Relaxed structures: Cs2CuAuI6

One point defect at a time was put into Cs2CuAuI6: I vacancy (6-fold site); Cs interstitial. The perfect cell has 30 atoms. Its lattice was held, and the atoms relaxed.

Cs2CuAuI6 (I4/mmm), relaxed in r2SCAN:
{"group": "I4/mmm", "cell": {"a": 8.276, "c": 12.081}, "sites": [["Au", "2b", 0, 0, 0.5], ["Cs", "4d", 0, 0.5, 0.25], ["Cu", "2a", 0, 0, 0], ["I", "4e", 0, 0, 0.2037], ["I", "8h", 0.2293, 0.2293, 0.5]]}

Cs2CuAuI6 (I4/mmm), relaxed in PBEsol:
{"group": "I4/mmm", "cell": {"a": 8.055, "c": 11.77}, "sites": [["Au", "2b", 0, 0, 0.5], ["Cs", "4d", 0, 0.5, 0.25], ["Cu", "2a", 0, 0, 0], ["I", "4e", 0, 0, 0.2091], ["I", "8h", 0.2348, 0.2348, 0.5]]}

A neutral I vacancy (6-fold site) in Cs2CuAuI6 (I4/mmm), 30-atom cell, spin-polarized, relaxed in r2SCAN:
{"group": "Fmm2", "cell": {"a": 11.704, "b": 36.244, "c": 11.704}, "sites": [["Au", "4a", 0, 0, 0.4955], ["Au", "8c", 0, 0.1663, 0.9999], ["Cs", "8b", 0.25, 0.25, 0.2496], ["Cs", "16e", 0.239, 0.0845, 0.753], ["Cu", "4a", 0, 0, 0.9774], ["Cu", "8c", 0, 0.1662, 0.4932], ["I", "4a", 0, 0, 0.7555], ["I", "8c", 0, 0.0662, 0.0328], ["I", "8c", 0, 0.0981, 0.4963], ["I", "8c", 0, 0.1661, 0.7703], ["I", "8c", 0, 0.1669, 0.2295], ["I", "8c", 0, 0.2343, 0.4989], ["I", "8d", 0.2197, 0, 0.4761], ["I", "16e", 0.2295, 0.1665, 0.0003]]}

A neutral I vacancy (6-fold site) in Cs2CuAuI6 (I4/mmm), 30-atom cell, spin-polarized, relaxed in PBEsol:
{"group": "Fmm2", "cell": {"a": 11.391, "b": 35.311, "c": 11.391}, "sites": [["Au", "4a", 0, 0, 0.5006], ["Au", "8c", 0, 0.166, 0.9981], ["Cs", "8b", 0.25, 0.25, 0.2479], ["Cs", "16e", 0.2385, 0.0849, 0.7537], ["Cu", "4a", 0, 0, 0.9841], ["Cu", "8c", 0, 0.1657, 0.4947], ["I", "4a", 0, 0, 0.7557], ["I", "8c", 0, 0.068, 0.0342], ["I", "8c", 0, 0.0958, 0.4962], ["I", "8c", 0, 0.1666, 0.233], ["I", "8c", 0, 0.1668, 0.7631], ["I", "8c", 0, 0.2356, 0.4973], ["I", "8d", 0.2255, 0, 0.478], ["I", "16e", 0.2349, 0.1668, 0.9986]]}

A neutral Cs interstitial in Cs2CuAuI6 (I4/mmm), 30-atom cell, relaxed in r2SCAN:
31
Lattice="0 8.2761 0 8.2761 0 0 -4.1381 -4.1381 -18.122" pbc="T T T"
Cu -3.453 -3.948 -18.051
I 2.396 2.115 -18.051
Au 0.366 0.283 -17.952
I -1.696 -1.547 -17.817
I 2.289 -1.549 -17.291
I 4.593 4.207 -15.582
Cs 0.154 4.269 -14.978
Cs 4.32 0.248 -14.82
I -0.083 0.211 -14.52
I 2.165 2.309 -12.153
I 2.14 -2.14 -12.081
Cu -0.287 0.291 -12.081
I -2.322 2.322 -12.08
Au 4.042 4.234 -12.081
I -2.309 -2.165 -12.009
I -0.209 0.083 -9.642
Cs -0.25 3.956 -9.339
Cs 4.007 -0.155 -9.183
I 4.066 3.683 -8.581
I 1.547 5.987 -6.867
I 1.547 1.697 -6.343
Au -0.285 -0.365 -6.21
Cu 3.945 3.455 -6.112
I 6.157 5.882 -6.12
I 6.077 1.507 -5.641
Cs 3.311 -0.86 -4.293
I 3.705 3.78 -3.652
Cs -0.129 4.267 -3.027
I 0.36 0.434 -2.388
Cs 4.999 0.829 -1.746
I 2.632 6.336 -0.401

A neutral Cs interstitial in Cs2CuAuI6 (I4/mmm), 30-atom cell, relaxed in PBEsol:
31
Lattice="0 8.0546 0 8.0546 0 0 -4.0273 -4.0273 -17.6554" pbc="T T T"
Cu -3.505 -3.825 -17.568
Au 0.387 0.285 -17.499
I 2.424 2.123 -17.502
I -1.682 -1.534 -17.366
I 2.322 -1.506 -16.888
I 4.465 4.142 -15.098
Cs 0.17 4.156 -14.603
Cs 4.196 0.247 -14.396
I -0.065 0.172 -14.216
I 2.032 -2.031 -11.77
Cu -0.172 0.175 -11.77
I -2.228 2.228 -11.77
I 2.048 2.202 -11.835
Au 3.928 4.128 -11.77
I -2.201 -2.047 -11.706
I -0.17 0.066 -9.324
Cs -0.248 3.859 -9.144
Cs 3.899 -0.171 -8.936
I 3.909 3.589 -8.443
I 1.504 5.732 -6.649
I 1.533 1.682 -6.172
Au -0.287 -0.387 -6.041
Cu 3.823 3.506 -5.973
I 5.929 5.632 -6.044
I 5.896 1.477 -5.481
Cs 3.24 -0.828 -4.2
I 3.61 3.691 -3.505
Cs -0.148 4.175 -2.947
I 0.337 0.417 -2.38
Cs 4.856 0.787 -1.684
I 2.551 6.184 -0.404
